Relaxed structures: Li4BaAs2

Films of Li4BaAs2 were cut with (11-20) or (10-11) faces. Each has the bulk's composition, and bare surfaces. Indices refer to the conventional cell of the ordered crystal (R-3m). The in-plane lattice was held at the bulk's, and all atoms relaxed.

The (11-20) surface of Li4BaAs2 (R-3m), 11.1 Å film, relaxed in HSE06:
35
Lattice="8.7185 0.0135 0 -2.2933 7.3773 0 0 0 21.8741" pbc="T T F"
Ba -1.147 3.689 6.463
Li 5.998 0.157 6.558
As 1.705 2.055 6.591
Li 4.112 2.8 6.623
Li 2.313 4.59 6.623
As 4.72 5.336 6.591
Li 0.427 7.234 6.558
Ba 0 0 8.609
As 5.827 1.759 8.604
As 0.599 5.632 8.604
Li 3.254 1.141 8.752
Li 1.585 3.242 8.761
Li 4.84 4.149 8.761
Li 3.171 6.25 8.752
Li 5.954 0.46 10.937
As 1.783 1.936 10.937
Li 4.241 2.706 10.937
Ba -1.147 3.689 10.937
Li 2.184 4.685 10.937
As 4.642 5.455 10.937
Li 0.471 6.931 10.937
Li 3.254 1.141 13.122
Li 1.585 3.242 13.113
Li 4.84 4.149 13.113
Li 3.171 6.25 13.122
Ba 0 0 13.265
As 5.827 1.759 13.27
As 0.599 5.632 13.27
Li 5.998 0.157 15.316
As 1.705 2.055 15.283
Li 4.112 2.8 15.251
Li 2.313 4.59 15.251
As 4.72 5.336 15.283
Li 0.427 7.234 15.316
Ba -1.147 3.689 15.412

The (11-20) surface of Li4BaAs2 (R-3m), 11.1 Å film, relaxed in PBEsol:
35
Lattice="8.6295 -0.0001 0 -2.2813 7.3387 0 0 0 21.8741" pbc="T T F"
Ba -1.141 3.669 6.509
Li 5.92 0.16 6.554
As 1.676 2.036 6.622
Li 4.077 2.769 6.629
Li 2.271 4.57 6.629
As 4.672 5.302 6.622
Li 0.429 7.179 6.554
Ba 0 0 8.626
As 5.781 1.748 8.619
As 0.568 5.591 8.619
Li 3.224 1.116 8.761
Li 1.581 3.228 8.779
Li 4.767 4.111 8.779
Li 3.124 6.222 8.761
Li 5.891 0.453 10.937
As 1.744 1.911 10.937
Li 4.195 2.673 10.937
Ba -1.141 3.669 10.937
Li 2.153 4.666 10.937
As 4.604 5.427 10.937
Li 0.458 6.886 10.937
Li 3.224 1.116 13.113
Li 1.581 3.228 13.095
Li 4.767 4.111 13.095
Li 3.124 6.222 13.113
Ba 0 0 13.248
As 5.781 1.748 13.255
As 0.568 5.591 13.255
Li 4.077 2.769 15.245
Li 2.271 4.57 15.245
Li 5.92 0.16 15.32
As 1.676 2.036 15.252
As 4.672 5.302 15.252
Li 0.429 7.179 15.32
Ba -1.141 3.669 15.365

The (11-20) surface of Li4BaAs2 (R-3m), 11.1 Å film, relaxed in r2SCAN:
35
Lattice="8.7465 0.0148 0 -2.2996 7.3975 0 0 0 21.8741" pbc="T T F"
Ba -1.15 3.699 6.448
Li 6.022 0.162 6.541
Li 0.425 7.25 6.541
As 1.717 2.061 6.589
Li 4.127 2.809 6.605
Li 2.319 4.603 6.605
As 4.73 5.351 6.589
Ba 0 0 8.603
As 5.849 1.767 8.599
As 0.598 5.645 8.599
Li 3.271 1.144 8.745
Li 3.176 6.268 8.745
Li 1.58 3.249 8.756
Li 4.866 4.163 8.756
Li 5.989 0.466 10.937
As 1.792 1.943 10.937
Li 4.253 2.714 10.937
Ba -1.15 3.699 10.937
Li 2.194 4.699 10.937
As 4.655 5.469 10.937
Li 0.458 6.946 10.937
Li 3.271 1.144 13.129
Li 1.58 3.249 13.118
Li 4.866 4.163 13.118
Li 3.176 6.268 13.129
Ba 0 0 13.271
As 5.849 1.767 13.275
As 0.598 5.645 13.275
Li 6.022 0.162 15.333
As 1.717 2.061 15.285
Li 4.127 2.809 15.269
Li 2.319 4.603 15.269
As 4.73 5.351 15.285
Li 0.425 7.25 15.333
Ba -1.15 3.699 15.426

The (10-11) surface of Li4BaAs2 (R-3m), 11.4 Å film, relaxed in HSE06:
21
Lattice="8.7185 0.0115 0 -1.1467 4.3104 0 0 0 23.8975" pbc="T T F"
Li 1.79 2.784 6.202
As 1.777 0.473 7.263
Li 4.166 1.108 7.8
Ba 7.627 2.029 8.07
Li 2.154 2.881 8.774
As 4.677 3.552 8.989
Li 1.626 0.432 9.82
Li 4.849 1.29 10.294
As 0.607 2.469 11.031
Li 3.13 3.14 11.416
Ba 6.419 4.015 11.949
Li 2.137 0.568 12.482
As 4.659 1.239 12.867
Li 0.417 2.419 13.603
Li 3.641 3.276 14.077
As 0.59 0.157 14.909
Li 3.112 0.828 15.124
Ba 6.357 1.691 15.827
Li 1.101 2.601 16.097
As 3.489 3.236 16.635
Li 3.476 0.925 17.696

The (10-11) surface of Li4BaAs2 (R-3m), 11.4 Å film, relaxed in PBEsol:
21
Lattice="8.6295 0 0 -1.1406 4.2879 0 0 0 23.8975" pbc="T T F"
Li 1.799 2.774 6.22
As 1.758 0.468 7.297
Li 4.148 1.103 7.801
Ba 7.563 2.012 8.101
Li 2.141 2.865 8.788
As 4.653 3.534 9.005
Li 1.625 0.432 9.84
Li 4.802 1.277 10.297
As 0.582 2.451 11.036
Li 3.094 3.119 11.415
Ba 6.348 3.984 11.949
Li 2.114 0.562 12.482
As 4.625 1.23 12.862
Li 0.406 2.404 13.6
Li 3.582 3.249 14.058
As 0.554 0.147 14.893
Li 3.067 0.816 15.109
Ba 6.274 1.669 15.796
Li 1.059 2.577 16.097
As 3.449 3.213 16.6
Li 3.409 0.907 17.678

The (10-11) surface of Li4BaAs2 (R-3m), 11.4 Å film, relaxed in r2SCAN:
21
Lattice="8.7465 0.0127 0 -1.1498 4.3222 0 0 0 23.8975" pbc="T T F"
Li 1.783 2.788 6.168
As 1.792 0.477 7.255
Li 4.188 1.114 7.78
Ba 7.655 2.036 8.061
Li 2.17 2.891 8.757
As 4.698 3.564 8.989
Li 1.622 0.431 9.812
Li 4.878 1.298 10.292
As 0.611 2.477 11.027
Li 3.137 3.149 11.415
Ba 6.44 4.027 11.949
Li 2.146 0.571 12.482
As 4.672 1.243 12.871
Li 0.406 2.422 13.606
Li 3.662 3.288 14.086
As 0.586 0.156 14.909
Li 3.114 0.828 15.141
Ba 6.375 1.696 15.837
Li 1.096 2.606 16.117
As 3.492 3.243 16.643
Li 3.501 0.931 17.73
